Relaxed structures from a DFT study of Ca on Ga's site in GaN (P63mc)

They can include metastable forms and reference structures, such as a clean host or a free molecule. Learned potentials proposed many of the starting structures, and made any amorphous part.

A periodic cell (CaGa77N78, net moment 1 μB), relaxed in HSE06:
156
Lattice="11.1438 -2.7574 5.1846 -1.592 -8.2721 10.3692 6.3679 -5.5148 -10.3692" pbc="T T T"
N 7.961 -6.434 -8.419
Ga 6.368 -7.357 -7.78
N 6.362 -7.358 -5.825
N 9.518 -7.387 -5.831
N 12.74 -7.342 -5.823
N 4.766 -4.6 -5.825
Ga 6.366 -9.195 -5.186
Ga 11.112 -6.551 -5.154
Ga 4.775 -6.435 -5.183
Ga 7.941 -6.443 -5.182
N 6.376 -9.187 -3.235
N 9.558 -9.191 -3.228
N 12.735 -9.185 -3.228
N 15.925 -9.195 -3.23
N 4.783 -6.431 -3.23
N 7.962 -6.431 -3.232
N 11.141 -6.434 -3.226
N 3.191 -3.676 -3.225
N 6.368 -3.676 -3.232
Ga 4.786 -10.105 -2.586
Ga 7.962 -10.107 -2.595
Ga 11.149 -10.109 -2.585
Ga 14.331 -10.105 -2.594
Ga 6.369 -7.353 -2.59
Ga 9.547 -7.354 -2.584
Ga 15.918 -7.355 -2.595
Ga 12.745 -7.346 -2.588
Ga 4.777 -4.596 -2.587
Ga 7.954 -4.597 -2.582
N 6.374 -12.871 -0.646
N 4.833 -10.108 -0.637
N 7.976 -10.103 -0.647
N 11.153 -10.11 -0.627
N 14.332 -10.105 -0.647
N 3.19 -7.352 -0.637
N 6.376 -7.347 -0.637
N 9.553 -7.349 -0.638
N 12.734 -7.345 -0.639
N 4.785 -4.593 -0.635
N 7.962 -4.592 -0.634
N 11.126 -4.607 -0.599
N 3.193 -1.828 -0.647
Ga 4.783 -11.947 -0.01
Ga 7.952 -11.938 -0.03
Ga 11.156 -11.941 0.024
Ga 14.338 -11.941 -0.009
Ga 3.227 -9.205 -0.005
Ga 6.393 -9.184 0.004
Ga 9.557 -9.185 -0.007
Ga 12.749 -9.182 -0.007
Ga 4.778 -6.434 0.001
Ga 7.962 -6.429 0.005
Ga 11.142 -6.44 0.018
Ga 14.326 -6.434 0.01
Ga 3.2 -3.661 -0.001
Ga 6.372 -3.677 0.003
Ga 9.549 -3.674 0.016
Ga 1.598 -0.919 -0.009
N 9.549 -14.733 1.926
N 4.769 -11.944 1.949
N 7.932 -11.935 1.925
N 14.351 -11.937 1.932
N 9.538 -9.177 1.936
N 12.758 -9.179 1.933
N 11.144 -11.948 2.018
N 3.19 -9.191 1.958
N 6.372 -9.186 1.96
N 1.594 -6.433 1.958
N 4.777 -6.433 1.956
N 7.957 -6.427 1.955
N 11.147 -6.442 1.966
N 3.187 -3.681 1.955
N 6.368 -3.676 1.957
N 9.553 -3.68 1.963
Ga 9.509 -12.89 2.464
Ga 6.351 -12.867 2.575
Ga 12.796 -12.896 2.583
Ga 4.777 -10.106 2.592
Ga 7.963 -10.101 2.587
Ga 14.332 -10.109 2.594
Ga 11.15 -10.045 2.585
Ga 3.182 -7.354 2.59
Ga 12.745 -7.35 2.603
Ga 6.368 -7.347 2.593
Ga 9.547 -7.344 2.6
Ga 1.592 -4.602 2.59
Ga 4.777 -4.597 2.592
Ga 7.961 -4.592 2.597
Ga 11.15 -4.598 2.59
Ga 3.176 -1.85 2.579
Ga 6.375 -1.839 2.585
N 9.196 -13.067 4.412
N 14.361 -15.669 4.547
N 12.942 -12.983 4.474
N 6.321 -12.878 4.535
N 7.967 -10.104 4.548
N 11.145 -9.877 4.476
N 6.365 -7.345 4.548
N 9.527 -7.3 4.549
N 12.766 -7.314 4.55
N 1.587 -4.603 4.547
N 4.778 -4.593 4.549
N 11.158 -4.601 4.544
N 1.612 -10.116 4.578
N 4.782 -10.106 4.551
N 3.185 -7.35 4.55
N 7.955 -4.582 4.55
Ca 11.071 -11.993 5.085
Ga 12.79 -14.73 5.183
Ga 4.74 -11.94 5.188
Ga 7.838 -11.908 5.217
Ga 3.189 -9.185 5.195
Ga 6.367 -9.176 5.187
Ga 12.746 -9.154 5.181
Ga 9.558 -9.131 5.184
Ga 1.593 -6.438 5.196
Ga 4.774 -6.433 5.187
Ga 7.946 -6.412 5.192
Ga 11.153 -6.434 5.179
Ga 3.174 -3.708 5.19
Ga 6.371 -3.676 5.188
Ga 9.569 -3.697 5.185
N 12.74 -14.708 7.141
N 7.956 -11.947 7.146
N 3.193 -9.183 7.15
N 6.373 -9.186 7.141
N 9.554 -9.184 7.141
N 4.779 -6.429 7.143
N 7.956 -6.428 7.145
N 11.147 -6.435 7.137
N 1.599 -6.432 7.151
N 11.138 -11.952 7.32
Ga 9.553 -12.865 7.826
Ga 12.738 -12.864 7.802
Ga 1.593 -10.107 7.768
Ga 4.782 -10.109 7.773
Ga 7.97 -10.1 7.782
Ga 11.146 -10.111 7.803
Ga -0.001 -7.356 7.768
Ga 3.192 -7.347 7.786
Ga 6.368 -7.348 7.785
Ga 9.554 -7.349 7.776
N 4.786 -10.115 9.722
N 7.968 -10.112 9.731
N 9.554 -7.351 9.727
N 3.197 -7.345 9.749
N 6.369 -7.35 9.742
N 11.143 -10.093 9.764
Ga 3.193 -9.2 10.341
Ga 11.146 -11.948 10.353
Ga 6.375 -9.197 10.361
Ga 9.552 -9.184 10.38
N 11.145 -11.949 12.318
N 6.372 -9.212 12.303
N 9.55 -9.186 12.331
Ga 7.965 -10.116 12.968

A periodic cell (CaGa77N78, charge -1), relaxed in HSE06:
156
Lattice="11.1438 -2.7574 5.1846 -1.592 -8.2721 10.3692 6.3679 -5.5148 -10.3692" pbc="T T T"
N 7.959 -6.436 -8.419
Ga 6.369 -7.358 -7.781
N 6.358 -7.362 -5.827
N 9.514 -7.406 -5.826
N 12.731 -7.347 -5.826
N 4.755 -4.603 -5.827
Ga 6.365 -9.197 -5.191
Ga 11.096 -6.461 -5.2
Ga 4.773 -6.437 -5.188
Ga 7.95 -6.439 -5.196
N 6.373 -9.192 -3.238
N 9.553 -9.198 -3.23
N 12.731 -9.189 -3.232
N 15.921 -9.199 -3.233
N 4.779 -6.433 -3.233
N 7.957 -6.435 -3.237
N 11.134 -6.437 -3.236
N 3.185 -3.677 -3.226
N 6.359 -3.677 -3.232
Ga 4.782 -10.107 -2.589
Ga 7.96 -10.111 -2.596
Ga 11.145 -10.113 -2.59
Ga 14.326 -10.106 -2.6
Ga 6.369 -7.355 -2.597
Ga 9.549 -7.354 -2.6
Ga 15.914 -7.356 -2.598
Ga 12.731 -7.343 -2.603
Ga 4.773 -4.597 -2.59
Ga 7.955 -4.595 -2.597
N 7.976 -10.109 -0.65
N 14.329 -10.108 -0.652
N 6.374 -12.874 -0.649
N 4.842 -10.113 -0.64
N 11.151 -10.113 -0.634
N 3.186 -7.355 -0.64
N 6.372 -7.35 -0.641
N 9.547 -7.352 -0.646
N 12.728 -7.347 -0.646
N 4.781 -4.595 -0.637
N 7.955 -4.594 -0.641
N 11.118 -4.611 -0.601
N 3.193 -1.824 -0.649
Ga 4.782 -11.953 -0.011
Ga 7.956 -11.945 -0.015
Ga 11.148 -11.946 0.033
Ga 14.333 -11.943 -0.015
Ga 3.234 -9.215 -0.012
Ga 6.398 -9.188 0.003
Ga 9.554 -9.188 -0.012
Ga 12.744 -9.184 -0.014
Ga 4.774 -6.437 -0.003
Ga 7.96 -6.43 -0.002
Ga 11.135 -6.443 0.01
Ga 14.319 -6.44 0.008
Ga 3.201 -3.654 0
Ga 6.369 -3.677 0
Ga 9.544 -3.678 0.009
Ga 1.597 -0.92 -0.006
N 9.549 -14.729 1.925
N 4.767 -11.949 1.946
N 7.935 -11.939 1.925
N 14.351 -11.939 1.925
N 9.533 -9.178 1.928
N 12.757 -9.179 1.926
N 11.145 -11.948 2.001
N 3.187 -9.195 1.954
N 6.37 -9.188 1.957
N 1.591 -6.434 1.954
N 4.773 -6.436 1.953
N 7.953 -6.429 1.951
N 11.142 -6.445 1.962
N 3.184 -3.679 1.953
N 6.364 -3.679 1.953
N 9.548 -3.682 1.96
Ga 6.358 -12.867 2.589
Ga 9.504 -12.893 2.573
Ga 12.783 -12.895 2.574
Ga 4.776 -10.111 2.59
Ga 7.963 -10.112 2.589
Ga 11.145 -10.057 2.575
Ga 14.327 -10.112 2.588
Ga 3.177 -7.358 2.586
Ga 6.365 -7.352 2.591
Ga 9.543 -7.351 2.598
Ga 12.74 -7.354 2.6
Ga 1.592 -4.601 2.589
Ga 4.773 -4.598 2.59
Ga 7.955 -4.594 2.595
Ga 11.146 -4.6 2.586
Ga 3.182 -1.843 2.594
Ga 6.366 -1.835 2.587
N 14.361 -15.677 4.546
N 9.311 -13.001 4.453
N 12.974 -13.004 4.454
N 6.3 -12.873 4.54
N 4.774 -10.109 4.547
N 7.959 -10.111 4.545
N 11.144 -9.838 4.456
N 3.179 -7.355 4.546
N 6.36 -7.353 4.546
N 9.519 -7.298 4.547
N 12.768 -7.304 4.547
N 1.582 -4.611 4.545
N 4.773 -4.602 4.545
N 7.947 -4.583 4.548
N 11.156 -4.604 4.541
N 1.611 -10.122 4.585
Ca 11.143 -11.951 5.128
Ga 12.778 -14.736 5.171
Ga 7.906 -11.972 5.17
Ga 4.743 -11.949 5.182
Ga 3.188 -9.189 5.194
Ga 6.37 -9.194 5.18
Ga 9.546 -9.141 5.171
Ga 12.743 -9.144 5.174
Ga 1.589 -6.439 5.195
Ga 4.77 -6.438 5.182
Ga 7.938 -6.414 5.188
Ga 11.148 -6.437 5.175
Ga 3.17 -3.702 5.185
Ga 6.358 -3.665 5.182
Ga 9.564 -3.702 5.182
N 12.736 -14.71 7.135
N 7.95 -11.953 7.135
N 3.189 -9.185 7.147
N 6.368 -9.19 7.137
N 9.55 -9.188 7.136
N 1.596 -6.436 7.148
N 4.776 -6.434 7.137
N 7.951 -6.431 7.142
N 11.144 -6.438 7.134
N 11.14 -11.951 7.369
Ga 9.543 -12.871 7.81
Ga 12.738 -12.871 7.81
Ga 1.59 -10.107 7.766
Ga 4.778 -10.112 7.771
Ga 7.965 -10.115 7.766
Ga 11.141 -10.109 7.811
Ga -0.004 -7.359 7.767
Ga 6.364 -7.353 7.78
Ga 9.549 -7.354 7.77
Ga 3.189 -7.349 7.786
N 4.779 -10.115 9.719
N 7.964 -10.115 9.723
N 6.365 -7.353 9.736
N 9.549 -7.354 9.722
N 3.195 -7.346 9.739
N 11.138 -10.091 9.77
Ga 11.139 -11.953 10.341
Ga 3.191 -9.191 10.355
Ga 6.371 -9.201 10.355
Ga 9.544 -9.186 10.378
N 11.141 -11.952 12.313
N 6.369 -9.217 12.295
N 9.545 -9.189 12.33
Ga 7.958 -10.117 12.968
